Relaxed structures: F-43m BeSe(110) on Fm-3m Rb2TeCl6(110)

4 cells of BeSe(110) on 1 of Rb2TeCl6(110), with [1-10] along [1-10]; the film is strained by −1.6% and −1.6% in the plane and +1.0% along its normal. The learned potential PET-MAD placed the film on the substrate, for up to three pairs of terminations. DFT then relaxed up to 6 Å on each side of the interface, with the rest of the substrate held and the rest of the film rigid, and the same atoms of each slab alone.

The interface (40 Be, 36 Cl, 12 Rb, 40 Se and 6 Te atoms), relaxed in r2SCAN+rVV10:
134
Lattice="7.1728 0 0 0 10.1438 0 0 0 53.76" pbc="T T F"
Cl 1.705 5.08 6.969
Cl 5.474 5.077 6.976
Te 3.587 5.075 8.623
Cl 3.583 2.522 8.714
Cl 3.588 7.625 8.727
Rb 0.001 2.741 8.945
Rb 0.001 7.406 8.958
Cl 1.772 0.004 10.477
Cl 5.395 0.006 10.48
Cl 1.826 5.071 10.542
Cl 5.346 5.067 10.541
Te 0 0.003 12.326
Rb 3.587 2.569 12.303
Rb 3.586 7.571 12.307
Cl 0.002 2.545 12.366
Cl 7.168 7.601 12.365
Cl 1.796 0 14.122
Cl 5.376 0 14.122
Cl 1.79 5.072 14.116
Cl 5.383 5.072 14.116
Rb 0 2.536 15.912
Cl 3.586 2.531 15.912
Te 3.586 5.072 15.912
Rb 0 7.608 15.912
Cl 3.586 7.612 15.912
Cl 1.796 0 17.702
Cl 5.376 0 17.702
Cl 1.79 5.072 17.708
Cl 5.383 5.072 17.708
Te 0 0 19.498
Cl 0 2.54 19.498
Rb 3.586 2.536 19.498
Cl 0 7.603 19.498
Rb 3.586 7.608 19.498
Cl 1.796 0 21.295
Cl 5.376 0 21.295
Cl 1.79 5.072 21.288
Cl 5.383 5.072 21.288
Rb 7.168 7.59 23.027
Cl 3.574 2.519 23.059
Rb 7.166 2.541 23.05
Te 3.583 5.06 23.096
Cl 3.587 7.607 23.07
Cl 5.374 0 24.841
Cl 5.359 5.042 24.91
Cl 1.797 5.057 24.901
Cl 1.765 10.123 24.854
Cl -0.001 2.507 26.434
Cl 7.141 7.606 26.388
Rb 3.57 2.455 26.641
Rb 3.569 7.619 26.571
Te 7.149 10.122 26.624
Cl 1.897 9.973 28.384
Cl 5.204 9.987 28.37
Se 3.539 7.141 30.03
Se 7.125 7.186 30.029
Se 3.541 2.265 30.08
Se 7.127 2.262 30.061
Be 1.735 1.04 30.247
Be 5.347 1.04 30.245
Be 1.724 6.168 30.622
Be 5.353 6.168 30.624
Be 3.539 8.436 31.915
Be 7.125 8.425 31.913
Se 1.746 9.722 31.932
Se 5.332 9.722 31.931
Be 3.539 3.338 31.982
Be 7.126 3.309 31.972
Se 1.74 4.609 32.068
Se 5.339 4.608 32.069
Be 1.746 0.797 33.813
Be 5.33 0.797 33.812
Se 3.538 2.085 33.826
Se 7.125 2.08 33.83
Se 3.538 7.196 33.804
Se 7.125 7.199 33.811
Be 1.743 5.909 33.864
Be 5.334 5.909 33.864
Be 3.537 3.349 35.663
Be 7.123 3.349 35.663
Se 1.745 4.634 35.662
Se 5.331 4.634 35.662
Be 3.537 8.421 35.663
Be 7.123 8.421 35.663
Se 1.745 9.706 35.662
Se 5.331 9.706 35.662
Be 1.744 0.814 37.503
Be 5.33 0.814 37.503
Se 3.538 2.098 37.503
Se 7.125 2.098 37.503
Be 1.744 5.886 37.503
Be 5.33 5.886 37.503
Se 3.538 7.17 37.503
Se 7.125 7.17 37.503
Be 3.537 3.349 39.343
Be 7.123 3.349 39.343
Se 1.745 4.634 39.343
Se 5.331 4.634 39.343
Be 3.537 8.421 39.343
Be 7.123 8.421 39.343
Se 1.745 9.706 39.343
Se 5.331 9.706 39.343
Be 1.744 0.814 41.184
Be 5.33 0.814 41.184
Se 3.538 2.098 41.183
Se 7.125 2.098 41.183
Be 1.744 5.886 41.184
Be 5.33 5.886 41.184
Se 3.538 7.17 41.183
Se 7.125 7.17 41.183
Be 3.538 3.357 42.996
Be 7.125 3.357 42.996
Se 1.746 4.643 43.024
Se 5.332 4.643 43.024
Be 3.538 8.429 42.996
Be 7.125 8.429 42.996
Se 1.746 9.715 43.024
Se 5.332 9.715 43.024
Se 3.54 2.096 44.835
Se 7.126 2.096 44.835
Se 3.54 7.168 44.835
Se 7.126 7.168 44.835
Be 1.746 0.805 44.911
Be 5.333 0.805 44.911
Be 1.746 5.877 44.911
Be 5.333 5.877 44.911
Be 3.538 3.724 46.256
Be 7.124 3.724 46.256
Be 3.538 8.796 46.256
Be 7.124 8.796 46.256
Se 1.745 4.73 46.819
Se 5.332 4.73 46.819
Se 1.745 9.802 46.819
Se 5.332 9.802 46.819

The strained slab of F-43m BeSe(110) alone (40 Be and 40 Se atoms), relaxed in r2SCAN+rVV10:
80
Lattice="7.1728 0 0 0 10.1438 0 0 0 30.24" pbc="T T F"
Se 3.529 2.163 6.712
Se 7.115 2.163 6.712
Se 3.529 7.235 6.712
Se 7.115 7.235 6.712
Be 1.736 1.143 7.27
Be 5.322 1.143 7.27
Be 1.736 6.215 7.269
Be 5.322 6.215 7.27
Be 3.529 3.316 8.619
Be 7.115 3.316 8.619
Be 3.529 8.388 8.619
Be 7.115 8.388 8.619
Se 1.736 4.607 8.703
Se 5.322 4.607 8.703
Se 1.736 9.679 8.703
Se 5.322 9.679 8.703
Be 1.736 0.796 10.544
Be 5.322 0.796 10.544
Se 3.529 2.085 10.512
Se 7.115 2.085 10.512
Be 1.736 5.868 10.544
Be 5.322 5.868 10.544
Se 3.529 7.157 10.512
Se 7.115 7.157 10.512
Be 3.528 3.325 12.36
Be 7.114 3.325 12.36
Se 1.736 4.609 12.36
Se 5.322 4.609 12.36
Be 3.528 8.396 12.36
Be 7.114 8.396 12.36
Se 1.736 9.681 12.36
Se 5.322 9.681 12.36
Be 1.735 0.789 14.201
Be 5.321 0.789 14.201
Se 3.529 2.073 14.2
Se 7.115 2.073 14.2
Be 1.735 5.861 14.201
Be 5.321 5.861 14.201
Se 3.529 7.145 14.2
Se 7.115 7.145 14.2
Be 3.528 3.325 16.041
Be 7.114 3.325 16.041
Se 1.736 4.609 16.04
Se 5.322 4.609 16.04
Be 3.528 8.396 16.041
Be 7.114 8.396 16.041
Se 1.736 9.681 16.04
Se 5.322 9.681 16.04
Be 1.735 0.789 17.881
Be 5.321 0.789 17.881
Se 3.529 2.073 17.881
Se 7.115 2.073 17.881
Be 1.735 5.861 17.881
Be 5.321 5.861 17.881
Se 3.529 7.145 17.881
Se 7.115 7.145 17.881
Be 3.529 3.332 19.694
Be 7.116 3.332 19.694
Se 1.737 4.618 19.721
Se 5.323 4.618 19.721
Be 3.529 8.404 19.694
Be 7.116 8.404 19.694
Se 1.737 9.69 19.721
Se 5.323 9.69 19.721
Se 3.531 2.071 21.533
Se 7.117 2.071 21.533
Se 3.531 7.143 21.533
Se 7.117 7.143 21.533
Be 1.737 0.78 21.609
Be 5.324 0.78 21.609
Be 1.737 5.851 21.609
Be 5.324 5.851 21.609
Be 3.529 3.699 22.953
Be 7.115 3.699 22.953
Be 3.529 8.771 22.953
Be 7.115 8.771 22.953
Se 1.736 4.705 23.516
Se 5.323 4.705 23.516
Se 1.736 9.777 23.516
Se 5.323 9.777 23.516
